Relaxed structures: amorphous Hf62Lu38 oxide

A learned potential made each cell by melting and quenching, and DFT then relaxed it at 0 K.

A cell of the glass, with its volume free (Hf22Lu14O65), relaxed in r2SCAN+rVV10:
101
Lattice="10.8645 0 0 0 10.8645 0 0 0 10.8645" pbc="T T T"
O 6.2 3.197 0.132
O 6.812 0.656 0.249
O 2.754 3.863 0.328
Lu 1.161 7.289 0.376
O 3.907 1.184 0.56
O 5.161 9.724 0.77
Lu 10.405 0.067 0.913
O 0.793 2.126 1.022
O 5.613 5.787 0.969
Hf 4.58 7.737 1.01
Hf 7.263 9.57 1.164
O 2.874 6.387 1.457
O 0.865 9.192 1.612
Lu 2.789 10.336 1.661
O 0.352 4.362 1.777
O 10.533 6.966 1.849
O 8.137 5.69 1.972
Lu 5.613 1.832 2.067
Hf 2.523 4.47 2.235
O 8.889 9.383 2.44
O 9.465 0.968 2.602
O 6.278 7.972 2.594
O 3.766 8.667 2.63
O 6.752 10.827 2.837
O 3.878 3.069 2.85
O 1.359 0.681 2.983
Hf 10.861 2.351 3.001
O 9.172 3.562 3.021
Hf 6.443 6.065 3.01
Hf 9.982 5.462 3.106
Hf 10.575 8.519 3.13
O 4.146 0.423 3.204
O 4.5 5.618 3.336
O 6.549 3.02 3.704
O 1.318 5.731 3.659
O 1.583 3.25 3.905
Lu 2.978 7.15 3.879
Hf 8.439 0.013 4.009
Hf 2.789 1.478 4.211
O 9.343 7.163 4.208
Lu 5.236 9.717 4.311
O 1.323 8.462 4.393
Lu 4.893 4.011 4.759
Hf 8.32 3.204 4.869
O 9.973 9.758 4.89
O 10.132 2.012 5.006
O 10.112 4.738 5.037
O 6.918 5.318 4.953
O 7.316 9.432 5.169
O 4.254 8.074 5.319
O 7.764 1.291 5.42
Hf 1.197 4.69 5.486
O 3.458 2.752 5.576
O 2.2 0.266 5.663
O 3.145 5.61 5.692
Hf 8.739 8.154 5.858
O 5.105 0.257 6.035
Hf 1.033 9.6 6.032
O 1.229 3.295 6.938
O 5.522 3.717 6.875
O 8.413 3.676 6.898
Hf 3.703 7.029 6.98
O 10.38 8.389 6.998
Lu 6.937 0.119 7.064
Hf 6.951 5.054 7.088
Lu 10.411 1.957 7.195
O 0.998 5.818 7.222
O 8.331 6.644 7.173
O 2.355 8.547 7.222
Lu 4.226 1.837 7.276
O 5.683 6.938 7.298
O 7.994 9.155 7.699
O 0.432 10.845 7.69
O 8.697 1.039 8.338
Lu 10.268 6.71 8.385
Hf 1.808 4.509 8.564
O 6.039 1.422 8.671
Hf 6.851 7.798 8.719
O 3.378 5.846 8.767
O 5.654 9.459 8.773
Lu 9.67 9.887 8.771
O 3.382 0.513 8.933
O 3.36 3.117 8.9
O 6.46 5.455 9.136
Lu 2.089 9.608 9.076
O 0.682 2.818 9.316
O 0.334 8.361 9.529
O 8.61 7.002 9.755
Hf 7.656 2.147 9.945
O 0.482 5.402 9.921
Hf 5.114 0.088 9.981
Lu 4.663 4.469 10.126
O 8.654 4.125 10.183
Hf 2.34 1.899 10.354
O 1.389 0.089 10.591
O 3.06 8.533 10.691
O 8.816 9.859 10.727
O 6.538 7.834 10.792
O 9.387 1.826 10.855
Hf 10.508 3.568 10.859
Hf 7.556 5.729 10.863

A cell of the glass, with its volume free (Hf23Lu14O67), relaxed in r2SCAN+rVV10:
104
Lattice="11.05 0 0 0 11.05 0 0 0 11.05" pbc="T T T"
O 0.505 2.967 0.07
Lu 5.476 9.887 0.073
Hf 7.773 1.335 0.189
O 7.864 3.42 0.324
Hf 6.565 5.008 0.286
Lu 3.129 7.123 0.49
O 5.033 3.825 0.835
O 6.876 8.432 0.893
O 10.411 5.184 0.988
Lu 4.541 1.715 1.083
Hf 0.203 0.911 1.176
O 9.259 0.351 1.353
O 2.639 5.214 1.401
O 5.039 6.359 1.358
Hf 8.701 9.451 1.373
O 2.233 1.411 1.599
O 9.996 7.749 1.696
O 7.537 5.872 1.761
O 4.574 10.706 1.807
O 6.776 1.351 1.893
Lu 1.055 3.944 1.989
O 2.512 8.439 2
O 0.51 10.286 2.176
Hf 4.249 4.669 2.54
Hf 6.419 7.365 2.542
O 10.795 2.306 2.641
Lu 2.661 10.591 2.71
Lu 9.427 5.909 2.836
O 5.038 2.829 3.144
Lu 0.719 8.295 3.119
O 7.786 9.046 3.207
O 8.287 3.949 3.522
Hf 7.036 2.248 3.636
O 2.706 3.809 3.68
O 0.064 4.829 3.72
O 4.962 8.255 3.657
O 7.687 6.668 4.012
O 5.236 5.691 4.095
Hf 10.02 3.005 4.376
O 3.564 0.387 4.484
O 8.801 1.437 4.523
O 2.255 6.672 4.549
O 10.274 7.506 4.553
Lu 5.361 10.123 4.576
O 6.463 0.78 4.818
O 1.461 9.451 4.815
Hf 4.074 7.166 5.123
Hf 8.389 8.284 5.1
Lu 4.181 2.529 5.194
Hf 1.695 4.795 5.204
Hf 7.287 5.119 5.262
O 6.335 3.262 5.371
O 0.539 3.128 5.633
O 9.574 9.811 5.72
O 8.968 4.167 5.913
O 6.992 9.494 5.914
Hf 8.123 0.212 6.135
O 4.153 9.052 6.118
O 3.436 4.395 6.246
Lu 0.23 8.567 6.306
Lu 2.596 10.682 6.34
O 8.094 6.747 6.437
O 0.815 5.618 6.884
O 3.685 1.389 6.95
O 4.634 6.725 6.968
O 9.309 1.758 7.134
O 6.48 4.993 7.124
O 6.666 0.934 7.43
Lu 10.518 3.932 7.4
Lu 7.268 2.952 7.456
O 0.669 10.441 7.627
O 1.775 8.033 7.821
Hf 4.536 4.879 8.098
O 8.845 10.485 8.102
O 0.621 2.302 8.287
Hf 4.565 8.412 8.271
O 3.438 10.257 8.296
O 5.277 2.991 8.388
Hf 7.726 6.113 8.408
Hf 10.397 0.712 8.533
Hf 4.907 0.902 8.529
O 8.699 4.14 8.63
Hf 1.627 6.188 8.688
O 9.289 7.511 8.706
O 6.56 7.744 8.702
O 5.843 9.991 8.918
O 2.615 4.269 8.971
O 3.603 6.536 9.195
Hf 7.978 9.163 9.198
O 10.961 5.224 9.403
O 6.024 5.374 9.495
Lu 1.768 9.582 9.453
Hf 1.911 2.572 9.725
O 9.403 1.839 10.042
O 3.453 1.432 10.054
O 0.655 0.307 10.242
O 3.799 8.809 10.304
O 8.452 5.841 10.436
O 1.132 7.422 10.356
O 5.888 1.105 10.486
Hf 9.652 3.939 10.502
O 9.573 8.948 10.621
Hf 10.159 6.995 10.669
O 7.642 10.384 10.815

A cell of the glass, with its volume free (Hf22Lu14O65), relaxed in r2SCAN+rVV10:
101
Lattice="10.9682 0 0 0 10.9682 0 0 0 10.9682" pbc="T T T"
Lu 6.77 4.895 0.199
Hf 10.293 0.286 0.286
O 4.89 3.685 0.292
Hf 7.355 9.911 0.333
Hf 3.573 5.266 0.492
O 3.759 1.422 0.563
O 1.072 1.386 0.704
O 10.249 4.267 0.861
Hf 4.68 8.188 0.876
Hf 5.76 1.798 1.13
O 7.361 3.003 1.098
O 1.901 4.257 1.063
O 0.889 9.712 1.074
Hf 2.528 0.102 1.318
O 5.296 6.262 1.309
O 9.218 9.803 1.327
O 10.931 6.666 1.718
O 9.638 1.607 1.838
O 6.567 8.584 1.816
O 2.737 6.509 2.071
O 6.917 0.326 2.168
Hf 8.967 3.55 2.266
O 7.655 5.192 2.354
O 3.969 9.247 2.546
Lu 10.509 8.59 2.6
Hf 1.139 5.23 2.762
O 5.01 2.203 2.991
Hf 7.14 7.039 3.049
O 2.46 0.574 3.253
Hf 8.715 0.759 3.481
O 10.384 4.441 3.631
Hf 3.013 7.768 3.68
Lu 5.592 10.451 3.722
O 7.951 2.663 3.786
O 8.881 7.538 3.785
O 2.153 3.775 3.933
O 1.269 8.791 4.029
O 9.802 10.059 4.001
Lu 6.233 3.928 4.137
O 4.362 6.28 4.318
Hf 3.422 1.985 4.433
O 6.31 8.542 4.425
O 1.7 6.275 4.498
O 10.264 1.49 4.577
O 6.815 5.949 4.75
Lu 0.809 10.91 4.666
O 7.37 0.079 4.908
Lu 0.304 3.186 5.21
O 4.712 0.697 5.276
O 4.415 3.544 5.267
Lu 8.371 9.148 5.403
Hf 3.122 5.071 5.541
O 3.627 8.346 5.538
O 1.845 1.615 5.731
Hf 5.486 7.347 5.859
Lu 8.74 5.746 5.989
O 7.028 3.669 6.155
Lu 1.486 8.161 6.343
Lu 6.391 1.45 6.526
O 1.706 4.098 6.612
O 7.517 7.53 6.625
O 1.11 10.155 6.567
O 10.669 6.717 6.66
O 10.099 4.052 6.868
O 4.758 5.618 6.906
O 9.401 9.829 7.04
O 2.365 6.362 7.234
O 8.445 1.676 7.611
Hf 0.632 5.335 7.729
O 5.232 8.023 7.826
O 6.523 10.66 7.792
Lu 1.509 0.767 7.895
Hf 6.198 4.39 7.876
O 5.251 2.667 7.987
O 8.095 5.364 7.965
Hf 8.42 10.732 8.412
O 2.708 8.608 8.474
O 3.426 0.603 8.575
Hf 9.053 3.296 8.578
Hf 3.829 6.7 8.617
Lu 7.253 7.372 8.825
Lu 4.763 10.006 8.961
O 1.722 2.64 9.092
O 10.672 4.663 9.422
O 5.689 5.834 9.37
Lu 3.81 2.518 9.536
O 7.318 3.569 9.465
O 3.154 4.856 9.498
O 0.466 10.474 9.542
O 8.249 9.062 9.614
O 0.479 7.208 9.751
O 10.144 2.128 9.867
Hf 1.567 8.868 10.09
O 5.867 8.613 10.334
O 8.508 0.418 10.385
O 3.374 7.153 10.586
O 5.889 0.256 10.69
Hf 0.703 3.12 10.694
O 8.314 6.426 10.671
Hf 10.207 6.104 10.889
O 3.334 9.667 10.947

A cell of the glass, with its volume free (Hf23Lu14O67), relaxed in r2SCAN+rVV10:
104
Lattice="11.0545 0 0 0 11.0545 0 0 0 11.0545" pbc="T T T"
Hf 2.449 2.158 0.091
O 1.615 0.311 0.174
O 0.736 3.233 0.317
O 9.847 1.349 0.518
Lu 5.94 4.25 0.632
Hf 8.297 7.187 0.591
O 3.998 3.264 0.723
O 3.992 6.769 0.881
Hf 5.229 10.331 0.913
Lu 2.149 8.101 0.954
O 0.829 6.369 1.066
O 0.361 9.223 1.555
O 10.17 4.522 1.826
O 6.902 5.9 1.859
Hf 10.69 2.484 2.025
O 4.529 0.594 2.175
O 1.988 2.187 2.246
O 6.022 2.984 2.432
O 9.149 7.031 2.399
O 5.815 9.097 2.62
Hf 4.008 2.69 2.697
Lu 4.842 7.081 2.806
O 8.764 9.685 2.782
Hf 10.923 6.203 2.917
O 3.042 8.66 2.899
O 10.977 0.713 2.964
O 8.936 2.411 3.196
O 3.973 4.608 3.234
Hf 10.654 9.804 3.21
Hf 7.938 5.804 3.742
O 6.676 0.255 3.875
Hf 7.089 2.212 3.88
O 1.574 6.136 3.918
Lu 4.502 10.521 4.067
Hf 1.418 1.334 4.227
O 0.425 3.059 4.185
Hf 7.405 9.482 4.163
O 3.413 1.479 4.293
O 10.985 8.053 4.343
O 9.967 5.274 4.426
O 6.11 6.115 4.467
Hf 2.183 8.064 4.687
O 1.05 10.361 4.692
O 7.7 4.105 4.846
O 3.867 6.984 4.779
O 8.184 7.501 4.931
Hf 4.342 5.07 5.146
O 5.361 3.143 5.231
Lu 9.652 3.11 5.277
O 5.914 8.914 5.565
O 3.238 9.556 5.663
O 8.757 10.053 5.686
O 7.736 1.915 5.839
Lu 0.925 5.253 5.773
O 5.077 0.334 5.928
O 1.723 1.542 6.311
Hf 9.7 8.208 6.263
O 2.864 4.277 6.373
Lu 3.859 1.928 6.455
O 1.855 7.08 6.49
Lu 6.613 7.073 6.631
O 10.18 1.338 6.707
Hf 6.713 3.55 6.846
Lu 1.49 10.469 6.84
O 5.35 5.286 6.948
O 10.445 6.471 6.906
O 10.699 3.975 7.025
Hf 8.428 0.511 7.123
Hf 4.772 9.773 7.116
O 7.896 5.092 7.415
O 0.079 9.003 7.421
O 8.319 8.012 7.708
O 5.119 2.897 7.989
O 6.602 10.701 7.953
O 3.845 0.344 8.15
Lu 0.599 2.296 8.092
O 2.844 9.141 8.107
O 7.657 2.193 8.24
Hf 9.657 5.259 8.283
O 5.565 8.185 8.334
Hf 1.412 7.58 8.404
Lu 3.775 4.596 8.484
O 0.997 0.277 8.798
O 9.066 0.139 9.148
O 3.079 6.596 9.105
O 2.41 2.976 9.223
O 0.421 5.915 9.25
Lu 5.7 1.232 9.273
Lu 7.516 9.275 9.366
O 9.969 3.465 9.472
Hf 2.715 10.491 9.708
O 5.349 5.314 9.887
Hf 8.685 2.001 10.064
Hf 4.771 7.202 10.105
O 1.272 8.842 10.096
O 9.066 5.781 10.432
O 4.078 0.735 10.654
O 6.968 2.674 10.726
O 9.161 8.731 10.747
Lu 10.725 10.346 10.672
O 6.644 10.847 10.742
O 6.573 7.927 10.889
O 3.913 9.167 10.888
Hf 10.962 4.988 11.011
